Relaxed structures: Fm-3m Pt(110) on Pbam PbZrO3(100)

9 cells of Pt(110) on 1 of PbZrO3(100), with [1-1-4] along [001]; the film is strained by +0.0% and −1.9% in the plane and +1.8% along its normal. The learned potential PET-MAD placed the film on the substrate, for up to three pairs of terminations. DFT then relaxed up to 6 Å on each side of the interface, with the rest of the substrate held and the rest of the film rigid, and the same atoms of each slab alone.

The interface (O84Pb28Pt81Zr28), relaxed in r2SCAN+rVV10:
221
Lattice="8.193 0 0 0 11.8044 0 0 0 48" pbc="T T F"
O 0.011 1.425 7.191
O 4.096 1.377 7.255
Zr 2.069 1.296 7.806
Zr 6.126 1.264 7.795
Pb 8.155 4.048 7.949
Pb 4.178 4.566 8.01
Pb 8.129 7.485 8.655
O 6.296 2.93 8.773
O 1.898 2.95 8.819
O 2.515 5.718 8.993
O 5.842 5.673 8.971
O 2.061 11.709 9.082
O 6.102 11.785 9.169
O 6.601 8.797 9.275
O 1.728 8.575 9.501
Pb 3.655 7.378 10.142
O 0.02 4.567 10.169
O 4.118 3.993 10.389
Zr 2.071 4.438 10.615
Zr 6.132 4.52 10.643
Zr 6.157 10.19 10.555
Zr 1.995 10.26 10.576
O 4.073 9.98 10.729
Pb 4.146 1.39 10.932
Pb 8.167 1.464 10.89
O 8.188 10.736 11.001
O 6.383 2.796 11.836
O 1.809 2.853 11.887
O 2.296 5.982 11.929
O 2.432 0.032 12.045
O 5.747 0.02 12.061
O 5.976 5.851 12.102
O 1.865 9.049 12.337
O 6.354 9.026 12.303
O 0 1.11 13.228
Pb 4.096 10.354 13.241
Pb 0 10.284 13.284
O 4.096 1.858 13.371
Zr 2.051 7.371 13.473
Zr 6.142 7.371 13.473
Zr 2.051 1.469 13.573
Zr 6.142 1.469 13.573
O 4.096 7.76 13.674
Pb 0 4.382 13.761
Pb 4.096 4.452 13.804
O 0 7.013 13.817
O 1.786 3.086 14.811
O 6.407 3.086 14.811
O 2.232 0 14.993
O 5.961 0 14.993
O 2.439 5.902 14.993
O 5.754 5.902 14.993
O 1.786 8.718 15.175
O 6.407 8.718 15.175
O 0 4.792 16.169
Pb 0 7.422 16.224
Pb 4.096 7.352 16.181
O 4.096 4.045 16.311
Zr 2.051 10.335 16.413
Zr 6.142 10.335 16.413
Zr 2.051 4.433 16.513
Zr 6.142 4.433 16.513
O 4.096 9.947 16.614
Pb 0 1.52 16.702
Pb 4.096 1.45 16.744
O 0 10.694 16.757
O 1.786 2.816 17.751
O 6.407 2.816 17.751
O 2.439 0 17.933
O 5.754 0 17.933
O 2.232 5.902 17.933
O 5.961 5.902 17.933
O 1.786 8.989 18.115
O 6.407 8.989 18.115
O 0 1.11 19.109
Pb 4.096 10.354 19.122
Pb 0 10.284 19.165
O 4.096 1.858 19.252
Zr 2.051 7.371 19.353
Zr 6.142 7.371 19.353
Zr 2.051 1.469 19.453
Zr 6.142 1.469 19.453
Pb 0 4.382 19.642
O 4.096 7.76 19.555
Pb 4.096 4.452 19.685
O 0 7.013 19.697
O 1.786 3.086 20.692
O 6.407 3.086 20.692
O 2.232 0 20.873
O 5.961 0 20.873
O 2.439 5.902 20.873
O 5.754 5.902 20.873
O 1.786 8.718 21.055
O 6.407 8.718 21.055
O 0 4.792 22.049
Pb 0 7.422 22.105
Pb 4.096 7.352 22.062
O 4.096 4.045 22.192
Zr 2.051 10.335 22.294
Zr 6.142 10.335 22.294
Zr 2.051 4.433 22.393
Zr 6.142 4.433 22.393
O 4.096 9.947 22.495
Pb 4.014 1.472 22.629
O 8.184 10.696 22.646
Pb 8.144 1.599 22.715
O 2.275 6.013 23.641
O 6.054 6.069 23.599
O 1.75 2.867 23.737
O 2.369 0.093 23.803
O 5.688 0.126 23.802
O 6.386 2.908 23.791
O 1.817 8.993 24.002
O 6.414 9.03 24.033
Pb 0.026 10.324 24.993
Pb 4.142 10.339 24.965
O 8.117 1.158 25.093
Zr 2.123 7.292 25.101
Zr 6.299 7.279 25.128
O 4 2.05 25.301
Zr 1.966 1.51 25.38
Zr 6.022 1.545 25.388
O 4.162 7.684 25.449
O 0.081 6.977 25.598
O 2.463 11.615 26.442
O 5.848 11.606 26.489
O 5.771 5.762 26.576
O 2.369 5.982 26.821
Pb 7.543 4.33 26.931
O 1.772 8.717 26.87
O 6.359 8.581 26.981
O 6.121 2.659 27.229
Pb 3.605 3.814 27.22
O 1.707 2.365 27.331
Pb 4.458 7.194 27.611
Zr 2.129 10.385 27.842
O 0.06 10.854 27.816
Pb 0.745 7.039 27.924
O 4.151 9.795 27.863
Zr 6.221 10.329 27.89
Pt 5.794 3.127 29.298
Pt 1.369 2.038 29.357
Pt 6.824 5.774 29.478
Pt 4.975 0.594 29.729
Pt 2.22 4.583 29.711
Pt 7.634 8.449 29.836
Pt 0.341 11.139 29.812
Pt 3.085 7.165 29.854
Pt 4.016 9.783 29.915
Pt 2.645 0.053 30.933
Pt 7.226 1.349 30.874
Pt 3.602 2.609 30.889
Pt 8.098 3.886 30.851
Pt 4.598 5.135 30.863
Pt 0.812 6.459 31.084
Pt 5.423 7.72 31.065
Pt 1.709 9.149 31.091
Pt 6.299 10.454 31.08
Pt 1.291 1.984 32.262
Pt 5.869 3.214 32.299
Pt 6.768 5.811 32.434
Pt 0.377 11.175 32.424
Pt 4.924 0.634 32.468
Pt 2.239 4.545 32.459
Pt 3.107 7.15 32.519
Pt 7.651 8.485 32.53
Pt 4.005 9.805 32.487
Pt 2.621 0.007 33.821
Pt 7.223 1.308 33.805
Pt 3.559 2.59 33.8
Pt 8.111 3.868 33.791
Pt 4.506 5.168 33.814
Pt 0.821 6.503 33.878
Pt 5.378 7.813 33.865
Pt 1.735 9.176 33.872
Pt 6.296 10.481 33.867
Pt 4.924 0.623 35.256
Pt 1.283 1.935 35.256
Pt 5.834 3.246 35.256
Pt 2.193 4.558 35.256
Pt 6.745 5.869 35.256
Pt 3.103 7.181 35.256
Pt 7.655 8.492 35.256
Pt 4.014 9.804 35.256
Pt 0.372 11.116 35.256
Pt 7.2 1.279 36.645
Pt 3.559 2.591 36.645
Pt 8.11 3.902 36.645
Pt 4.469 5.214 36.645
Pt 0.828 6.526 36.645
Pt 5.379 7.837 36.645
Pt 1.738 9.149 36.645
Pt 6.29 10.46 36.645
Pt 2.648 11.772 36.645
Pt 4.925 0.624 38.061
Pt 1.284 1.936 38.061
Pt 5.835 3.247 38.061
Pt 2.194 4.559 38.061
Pt 6.746 5.87 38.061
Pt 3.104 7.182 38.061
Pt 7.656 8.494 38.061
Pt 4.015 9.805 38.061
Pt 0.373 11.117 38.061
Pt 7.205 1.278 39.559
Pt 3.563 2.59 39.559
Pt 8.115 3.902 39.559
Pt 4.474 5.213 39.559
Pt 0.832 6.525 39.559
Pt 5.384 7.837 39.559
Pt 1.743 9.148 39.559
Pt 6.294 10.46 39.559
Pt 2.653 11.771 39.559
Pt 4.93 0.624 40.782
Pt 1.289 1.936 40.782
Pt 5.841 3.247 40.782
Pt 2.199 4.559 40.782
Pt 6.751 5.87 40.782
Pt 3.11 7.182 40.782
Pt 7.661 8.494 40.782
Pt 4.02 9.805 40.782
Pt 0.379 11.117 40.782

The strained slab of Fm-3m Pt(110) alone (Pt81), relaxed in r2SCAN+rVV10:
81
Lattice="8.193 0 0 0 11.8044 0 0 0 25.6" pbc="T T F"
Pt 4.854 0.668 7.313
Pt 1.213 1.98 7.313
Pt 5.764 3.291 7.313
Pt 2.123 4.603 7.313
Pt 6.675 5.915 7.313
Pt 3.033 7.226 7.313
Pt 7.585 8.538 7.313
Pt 3.944 9.849 7.313
Pt 0.302 11.161 7.313
Pt 2.578 0.012 8.526
Pt 7.13 1.324 8.526
Pt 3.488 2.635 8.526
Pt 8.04 3.947 8.526
Pt 4.399 5.258 8.526
Pt 0.757 6.57 8.526
Pt 5.309 7.882 8.526
Pt 1.668 9.193 8.526
Pt 6.219 10.505 8.526
Pt 4.853 0.667 10.025
Pt 1.212 1.979 10.025
Pt 5.764 3.291 10.025
Pt 2.122 4.602 10.025
Pt 6.674 5.914 10.025
Pt 3.033 7.225 10.025
Pt 7.584 8.537 10.025
Pt 3.943 9.848 10.025
Pt 0.302 11.16 10.025
Pt 2.577 0.011 11.394
Pt 7.129 1.323 11.394
Pt 3.488 2.635 11.394
Pt 8.039 3.946 11.394
Pt 4.398 5.258 11.394
Pt 0.757 6.569 11.394
Pt 5.308 7.881 11.394
Pt 1.667 9.193 11.394
Pt 6.219 10.504 11.394
Pt 4.853 0.667 12.807
Pt 1.212 1.979 12.807
Pt 5.763 3.291 12.807
Pt 2.122 4.602 12.807
Pt 6.674 5.914 12.807
Pt 3.032 7.225 12.807
Pt 7.584 8.537 12.807
Pt 3.943 9.848 12.807
Pt 0.301 11.16 12.807
Pt 2.577 0.012 14.196
Pt 7.129 1.324 14.196
Pt 3.488 2.635 14.196
Pt 8.039 3.947 14.196
Pt 4.398 5.258 14.196
Pt 0.757 6.57 14.196
Pt 5.308 7.882 14.196
Pt 1.667 9.193 14.196
Pt 6.219 10.505 14.196
Pt 4.854 0.668 15.612
Pt 1.213 1.98 15.612
Pt 5.764 3.292 15.612
Pt 2.123 4.603 15.612
Pt 6.675 5.915 15.612
Pt 3.033 7.226 15.612
Pt 7.585 8.538 15.612
Pt 3.944 9.85 15.612
Pt 0.302 11.161 15.612
Pt 2.582 0.011 17.11
Pt 7.134 1.323 17.11
Pt 3.492 2.635 17.11
Pt 8.044 3.946 17.11
Pt 4.403 5.258 17.11
Pt 0.761 6.569 17.11
Pt 5.313 7.881 17.11
Pt 1.672 9.193 17.11
Pt 6.223 10.504 17.11
Pt 4.859 0.668 18.334
Pt 1.218 1.98 18.334
Pt 5.77 3.292 18.334
Pt 2.128 4.603 18.334
Pt 6.68 5.915 18.334
Pt 3.039 7.226 18.334
Pt 7.59 8.538 18.334
Pt 3.949 9.85 18.334
Pt 0.308 11.161 18.334

The interface (O84Pb28Pt81Zr28), relaxed in r2SCAN+rVV10:
221
Lattice="8.193 0 0 0 11.8044 0 0 0 48" pbc="T T F"
O 0.007 1.377 7.01
O 4.104 1.502 7.064
Zr 2.041 1.475 7.603
Zr 6.163 1.473 7.602
Pb 8.182 10.057 7.687
Pb 4.089 4.586 7.876
O 2.058 3.02 8.714
O 6.141 3.011 8.722
O 6.246 11.742 8.799
O 1.964 11.758 8.814
O 2.587 5.87 9.006
O 5.597 5.867 9.006
O 1.409 8.964 8.989
O 6.775 8.955 8.989
Pb 8.192 7.52 10.088
Pb 4.096 7.162 10.153
O 8.192 4.584 10.347
O 4.095 3.99 10.352
Zr 1.996 4.463 10.39
Zr 6.194 4.461 10.389
Zr 2.071 10.354 10.362
Zr 6.12 10.352 10.364
O 4.096 9.983 10.483
Pb 8.191 1.55 10.631
Pb 4.093 1.709 10.7
O 0 10.818 10.774
O 1.896 2.721 11.62
O 6.296 2.724 11.624
O 2.292 5.879 11.875
O 5.897 5.881 11.873
O 1.703 8.872 11.891
O 6.491 8.872 11.89
O 2.407 11.7 11.936
O 5.786 11.702 11.932
O 0 1.11 13.011
Pb 4.096 10.354 13.023
Pb 0 10.284 13.066
O 4.096 1.858 13.153
Zr 2.051 7.371 13.255
Zr 6.142 7.371 13.255
Zr 2.051 1.469 13.355
Zr 6.142 1.469 13.355
Pb 0 4.382 13.544
O 4.096 7.76 13.457
Pb 4.096 4.452 13.586
O 0 7.013 13.599
O 1.786 3.086 14.593
O 6.407 3.086 14.593
O 2.232 0 14.775
O 5.961 0 14.775
O 2.439 5.902 14.775
O 5.754 5.902 14.775
O 1.786 8.718 14.957
O 6.407 8.718 14.957
O 0 4.792 15.951
Pb 0 7.422 16.006
Pb 4.096 7.352 15.964
O 4.096 4.045 16.094
Zr 2.051 10.335 16.195
Zr 6.142 10.335 16.195
Zr 2.051 4.433 16.295
Zr 6.142 4.433 16.295
O 4.096 9.947 16.397
Pb 0 1.52 16.484
Pb 4.096 1.45 16.527
O 0 10.694 16.539
O 1.786 2.816 17.534
O 6.407 2.816 17.534
O 2.439 0 17.715
O 5.754 0 17.715
O 2.232 5.902 17.715
O 5.961 5.902 17.715
O 1.786 8.989 17.897
O 6.407 8.989 17.897
O 0 1.11 18.891
Pb 0 10.284 18.947
Pb 4.096 10.354 18.904
O 4.096 1.858 19.034
Zr 2.051 7.371 19.136
Zr 6.142 7.371 19.136
Zr 2.051 1.469 19.235
Zr 6.142 1.469 19.235
O 4.096 7.76 19.337
Pb 0 4.382 19.424
Pb 4.096 4.452 19.467
O 0 7.013 19.48
O 1.786 3.086 20.474
O 6.407 3.086 20.474
O 2.232 0 20.656
O 5.961 0 20.656
O 2.439 5.902 20.656
O 5.754 5.902 20.656
O 1.786 8.718 20.837
O 6.407 8.718 20.837
O 0 4.792 21.831
Pb 4.096 7.352 21.844
Pb 0 7.422 21.887
O 4.096 4.045 21.974
Zr 2.051 10.335 22.076
Zr 6.142 10.335 22.076
Zr 2.051 4.433 22.176
Zr 6.142 4.433 22.176
Pb 4.074 1.333 22.35
O 4.096 9.947 22.277
Pb 0.018 1.439 22.397
O 8.191 10.661 22.399
O 5.792 0.128 23.474
O 2.354 0.157 23.459
O 1.655 2.993 23.622
O 6.527 2.957 23.576
O 2.189 5.919 23.569
O 5.982 5.864 23.643
O 1.873 9.128 23.843
O 6.327 9.095 23.824
O 8.181 0.994 24.642
O 4.095 7.721 24.678
Pb 4.077 10.031 24.737
Pb 0.016 10.32 24.811
O 4.073 1.814 24.998
Zr 2.018 7.364 25.008
Zr 6.173 7.385 25.021
Zr 2.041 1.453 25.128
Zr 6.104 1.451 25.07
Pb 0.027 4.253 25.167
O 8.191 7.322 25.208
Pb 4.152 4.633 25.254
O 6.676 2.944 26.408
O 2.665 5.965 26.421
O 1.948 11.649 26.406
O 6.354 0 26.521
O 1.303 2.802 26.506
O 5.506 6.014 26.505
O 2.472 8.731 26.707
O 5.729 8.739 26.714
Pb 4.056 7.114 27.644
Zr 6.183 10.321 27.733
Zr 2.126 10.321 27.78
O 0.043 9.941 27.921
Pb 7.952 2.305 28.04
O 4.14 10.788 28.06
Pt 6.506 4.387 29.827
Pt 0.978 0.541 29.882
Pt 5.601 1.817 29.861
Pt 1.855 3.135 29.877
Pt 2.773 5.716 29.892
Pt 7.316 7.005 29.916
Pt 0.005 9.671 29.937
Pt 3.684 8.306 29.977
Pt 4.631 10.983 30.005
Pt 3.26 1.206 31.146
Pt 4.178 3.758 31.095
Pt 2.306 10.353 31.143
Pt 0.519 5.09 31.173
Pt 5.075 6.316 31.164
Pt 1.386 7.679 31.177
Pt 5.959 8.963 31.21
Pt 6.897 11.675 31.197
Pt 7.804 2.496 31.254
Pt 0.042 9.674 32.585
Pt 4.601 11.009 32.619
Pt 0.971 0.512 32.65
Pt 5.514 1.821 32.654
Pt 1.886 3.138 32.658
Pt 6.421 4.438 32.658
Pt 2.797 5.744 32.65
Pt 7.323 7.045 32.669
Pt 3.671 8.384 32.65
Pt 3.24 1.157 34.031
Pt 4.15 3.782 34.021
Pt 0.51 5.099 34.037
Pt 5.048 6.411 34.041
Pt 1.413 7.732 34.035
Pt 5.963 9.041 34.038
Pt 2.316 10.35 34.023
Pt 6.884 11.644 34.034
Pt 7.788 2.474 34.066
Pt 0.96 0.505 35.454
Pt 5.511 1.817 35.454
Pt 1.87 3.129 35.454
Pt 6.422 4.44 35.454
Pt 2.78 5.752 35.454
Pt 7.332 7.063 35.454
Pt 3.691 8.375 35.454
Pt 0.049 9.687 35.454
Pt 4.601 10.998 35.454
Pt 3.236 1.162 36.842
Pt 7.787 2.473 36.842
Pt 4.146 3.785 36.842
Pt 0.505 5.096 36.842
Pt 5.057 6.408 36.842
Pt 1.415 7.72 36.842
Pt 5.967 9.031 36.842
Pt 2.326 10.343 36.842
Pt 6.877 11.655 36.842
Pt 0.961 0.506 38.258
Pt 5.513 1.818 38.258
Pt 1.871 3.13 38.258
Pt 6.423 4.441 38.258
Pt 2.781 5.753 38.258
Pt 7.333 7.064 38.258
Pt 3.692 8.376 38.258
Pt 0.051 9.688 38.258
Pt 4.602 10.999 38.258
Pt 3.24 1.161 39.757
Pt 7.792 2.473 39.757
Pt 4.151 3.784 39.757
Pt 0.51 5.096 39.757
Pt 5.061 6.407 39.757
Pt 1.42 7.719 39.757
Pt 5.971 9.03 39.757
Pt 2.33 10.342 39.757
Pt 6.882 11.654 39.757
Pt 0.966 0.506 40.98
Pt 5.518 1.818 40.98
Pt 1.877 3.13 40.98
Pt 6.428 4.441 40.98
Pt 2.787 5.753 40.98
Pt 7.339 7.064 40.98
Pt 3.697 8.376 40.98
Pt 0.056 9.688 40.98
Pt 4.608 10.999 40.98
